Relaxed structures: amorphous Si60Y40 oxynitride with 33% N

A learned potential made each cell by melting and quenching, and DFT then relaxed it at 0 K.

A cell of the glass, with its volume free (N20O42Si24Y16), relaxed in r2SCAN+rVV10:
102
Lattice="11.0699 0 0 0 11.0699 0 0 0 11.0699" pbc="T T T"
N 3.877 8.446 0.05
Si 3.356 4.25 0.122
O 1.368 10.077 0.236
N 6.249 6.276 0.308
N 7.499 8.811 0.446
Si 1 8.519 0.558
O 1.83 4.432 0.797
N 10.32 8.252 0.799
Si 7.339 7.264 1.036
O 5.866 1.279 1.148
Y 8.401 3.58 1.088
O 10.561 3.788 1.052
N 4.549 3.787 1.163
Y 2.412 0.538 1.542
Si 3.55 8.463 1.764
Y 7.391 10.919 1.765
O 1.898 8.12 1.882
Si 5.31 2.546 2.067
O 8.567 1.543 2.326
N 8.279 6.724 2.264
Si 9.754 7.647 2.317
O 3.762 9.976 2.357
O 6.634 3.464 2.482
Y 5.464 5.48 2.54
O 4.376 7.343 2.598
Y 0.628 4.594 2.887
O 10.726 6.543 2.973
N 4.183 1.875 3.123
O 9.488 8.988 3.263
O 9.585 3.708 3.403
O 1.892 0.412 3.74
Si 9.22 2.127 3.679
O 6.438 10.226 3.741
O 10.548 1.244 3.884
N 2.189 3.817 4.215
Si 3.625 2.908 4.379
Y 8.961 5.641 4.391
O 4.719 4.21 4.454
O 6.783 5.557 4.475
Y 4.049 11.029 4.455
Si 0.622 0.491 4.74
Si 9.791 9.099 4.884
O 8.258 2.015 4.972
Si 6.851 9.805 5.243
N 0.17 9.931 5.177
Si 5.853 4.738 5.526
N 0.275 5.282 5.48
O 8.474 9.903 5.53
N 9.663 7.576 5.649
N 3.656 1.878 5.741
Si 1.891 4.722 5.659
O 2.877 9.513 5.838
O 6.37 8.399 5.918
O 2.969 5.887 6.018
O 8.847 4.371 6.149
N 0.875 1.319 6.225
O 6.419 3.379 6.223
O 6.012 10.915 6.176
Si 7.983 2.999 6.255
Si 10.973 6.689 6.341
Y 4.127 7.652 6.423
Si 1.306 9.323 6.367
O 1.152 7.709 6.518
O 5.381 5.707 6.705
Si 2.374 2.125 6.786
N 1.974 3.757 7.106
Y 10.654 3.69 7.518
Y 8.258 8.016 7.49
O 8.632 2.381 7.566
Si 0.724 0.582 7.807
O 10.343 6.198 7.798
Si 6.007 10.794 7.827
N 0.937 9.991 7.87
Y 3.858 4.994 8.193
N 2.28 1.232 8.324
O 7.298 9.882 8.339
O 4.734 9.97 8.377
O 6.261 1.123 8.553
O 10.648 1.342 8.627
N 3.767 7.389 8.608
O 7.007 6.849 8.842
Y 8.582 0.924 9.193
O 5.992 4.43 9.348
O 9.356 8.387 9.436
Y 2.688 9.984 9.373
O 0.208 4.243 9.653
N 3.433 3.312 9.767
Y 5.7 8.405 9.772
Si 2.574 1.867 9.885
Si 6.947 5.594 9.929
Y 10.488 6.384 9.931
Y 5.596 2.371 10.178
Si 3.065 7.241 10.158
N 1.39 7.51 10.304
O 8.495 5.235 10.372
O 3.547 5.725 10.541
O 3.586 0.717 10.564
O 7.801 2.326 10.586
Si 9.105 9.116 10.874
N 1.329 1.966 11.033
Si 0.653 3.485 11.037
O 9.066 10.721 10.996

A cell of the glass, with its volume free (N21O41Si25Y15), relaxed in r2SCAN+rVV10:
102
Lattice="10.9924 0 0 0 10.9924 0 0 0 10.9924" pbc="T T T"
Si 0.374 2.223 0.736
O 6.428 5.801 0.691
O 7.698 8.355 0.712
O 4.881 3.555 0.849
Si 6.413 4.091 0.801
Y 4.346 7.426 0.824
Y 9.685 10.107 0.776
O 8.454 1.181 0.94
Si 7.796 6.714 0.872
Si 4.814 10.627 0.914
Si 0.978 6.339 1.012
O 1.953 4.933 1.135
N 2.018 7.637 1.315
O 1.781 2.259 1.602
N 3.343 10.081 1.63
O 10.288 2.559 2.046
N 7.507 3.647 2.006
Si 8.497 2.311 2.056
O 10.795 6.134 2.109
O 5.704 0.201 2.189
Si 2.288 8.958 2.204
Y 3.29 3.808 2.481
O 8.111 6.589 2.458
O 4.073 5.856 2.567
N 9.782 8.803 2.615
O 5.501 7.958 2.758
N 10.899 0.2 2.908
Si 8.7 7.829 3.382
Y 2.186 0.664 3.516
Si 10.429 1.685 3.534
Si 5.133 6.592 3.513
O 4.343 2.116 3.56
Si 10.761 9.681 3.648
Si 5.29 0.784 3.659
N 8.744 1.928 3.726
Si 10.921 5.95 3.745
N 1.538 9.282 3.663
Y 8.202 4.499 4.026
N 10.53 4.413 4.237
N 6.173 5.503 4.323
O 1.228 6.621 4.324
O 9.528 6.749 4.412
O 4.173 10.72 4.403
O 2.354 4.045 4.539
O 7.787 8.57 4.478
N 6.45 0.709 4.84
N 0.55 2.003 4.761
O 4.496 7.21 5.029
Si 0.808 3.67 5.086
Si 7.857 1.563 5.179
Y 5.819 9.271 5.246
N 10.623 9.445 5.375
Si 1.369 9.2 5.454
O 7.378 3.114 5.585
Si 5.674 6.174 5.797
N 2.023 10.718 5.834
Y 5.19 3.064 5.935
Y 2.498 5.963 5.941
Si 3.647 0.053 6.147
O 8.833 0.884 6.259
Y 9.098 7.863 6.336
O 3.768 1.635 6.456
O 1.719 8.05 6.513
Y 10.961 0.576 6.553
O 0.873 4.244 6.638
O 4.678 5.147 6.568
N 6.799 7.165 6.583
N 4.647 10.029 7.015
O 2.463 6.243 8.078
N 9.93 6.763 8.115
O 5.821 3.034 8.181
Si 6.578 6.996 8.249
O 10.989 1.746 8.447
O 8.628 3.448 8.463
O 5.033 7.388 8.535
O 0.655 10.258 8.509
Y 10.907 4.376 8.715
O 6.853 5.455 8.668
Si 7.092 3.876 8.792
Y 0.894 7.982 8.758
Si 3.607 6.817 9.046
N 7.582 8.044 9.137
Y 3.978 10.138 9.104
Si 0.928 0.657 9.346
O 2.537 0.923 9.258
Si 9.188 7.342 9.527
O 2.981 8.261 9.605
O 2.142 3.681 9.664
Y 9.017 1.681 9.808
Y 4.093 2.625 9.789
O 8.05 10.497 10.124
O 10.138 8.488 10.223
N 3.815 5.749 10.316
N 0.851 6.078 10.297
O 7.013 3.444 10.391
Si 7.097 9.204 10.365
Si 2.265 5.083 10.459
O 10.575 3.232 10.689
O 8.847 6.225 10.737
O 4.637 0.797 10.771
N 5.471 9.385 10.845
N 0.155 0.716 10.883

A cell of the glass, with its volume free (N20O42Si24Y16), relaxed in r2SCAN+rVV10:
102
Lattice="11.0755 0 0 0 11.0755 0 0 0 11.0755" pbc="T T T"
O 9.604 4.788 0.118
N 4.603 7.049 0.499
O 10.564 7.158 0.607
O 10.487 2.316 0.737
Y 2.835 5.23 0.68
O 8.45 9.266 0.713
Si 10.831 3.92 0.771
Si 0.56 10.475 1.3
Si 3.387 0.274 1.521
O 1.28 8.992 1.471
Si 4.555 2.938 1.553
Si 0.586 7.519 1.708
O 8.084 0.681 1.796
O 2.001 6.749 1.814
Si 5.665 6.834 1.763
O 4.322 10.123 1.767
O 6.137 2.913 1.915
O 6.681 5.504 1.913
Si 8.73 10.318 1.912
O 1.808 0.273 2.025
Y 9.239 5.993 2.095
O 6.65 8.062 2.213
O 3.884 1.633 2.326
O 3.928 4.214 2.342
N 11.055 4.53 2.335
N 10.358 10.571 2.406
O 8.549 3.821 2.55
Y 3.343 8.473 2.571
Si 6.99 4.045 2.691
Y 9.596 1.859 2.784
O 4.744 6.832 3.153
N 10.843 7.27 3.177
O 8.276 9.57 3.396
Si 7.229 8.333 3.716
O 0.702 2.527 3.849
Si 0.45 4.14 3.923
Y 4.551 5.003 4.244
O 8.093 7.025 4.156
N 1.983 8.245 4.319
N 6.674 4.186 4.386
N 1.671 5.333 4.387
Si 0.942 6.935 4.418
Y 10.397 9.199 4.389
O 3.387 10.4 4.399
Y 2.388 1.323 4.454
O 7.856 1.579 4.568
O 6.323 8.928 4.933
Si 7.068 2.788 5.306
Si 2.259 9.598 5.25
N 10.455 4.303 5.425
N 0.906 10.653 5.39
N 3.25 3.514 5.488
Si 2.478 5.009 5.9
N 0.097 7.183 5.884
Y 8.16 5.697 6.003
O 3.709 6.168 6.043
Y 7.283 10.955 5.975
O 10.303 1.574 6.058
O 9.406 10.274 6.115
N 5.795 2.2 6.222
Si 10.788 0.057 6.543
O 8.208 3.293 6.536
O 3.262 1.17 6.617
Si 4.158 2.548 6.585
Si 9.94 3.067 6.625
Si 10.92 5.647 6.585
Y 5.03 8.136 6.616
O 2.857 9.142 6.752
O 6.9 7.053 7.111
N 1.423 5.214 7.207
O 5.651 10.073 7.464
N 9.636 5.68 7.63
O 4.278 3.446 7.972
Y 1.797 7.484 7.983
O 7.407 0.77 8.099
O 10.512 2.987 8.141
N 0.299 10.924 8.137
Y 2.936 10.806 8.329
Y 6.44 2.896 8.408
O 6.862 5.01 8.747
Si 6.761 6.624 8.74
O 5.211 7.218 8.834
Si 6.173 10.979 8.765
Y 2.365 4.151 8.881
N 4.99 1.042 9.135
O 0.178 8.262 9.133
O 2.388 1.887 9.239
O 9.159 9.735 9.337
O 3.311 8.76 9.379
Si 10.798 9.837 9.372
N 2.822 6.171 9.656
Y 9.795 6.417 9.69
Y 0.183 1.693 9.775
N 7.775 7.422 9.84
O 6.633 9.972 9.95
Si 4.005 7.368 9.99
Si 3.826 1.755 10.12
Si 7.964 9.067 10.229
N 0.271 10.694 10.74
O 1.062 4.028 10.802
O 3.284 0.497 11.01
N 4.128 3.14 11.012
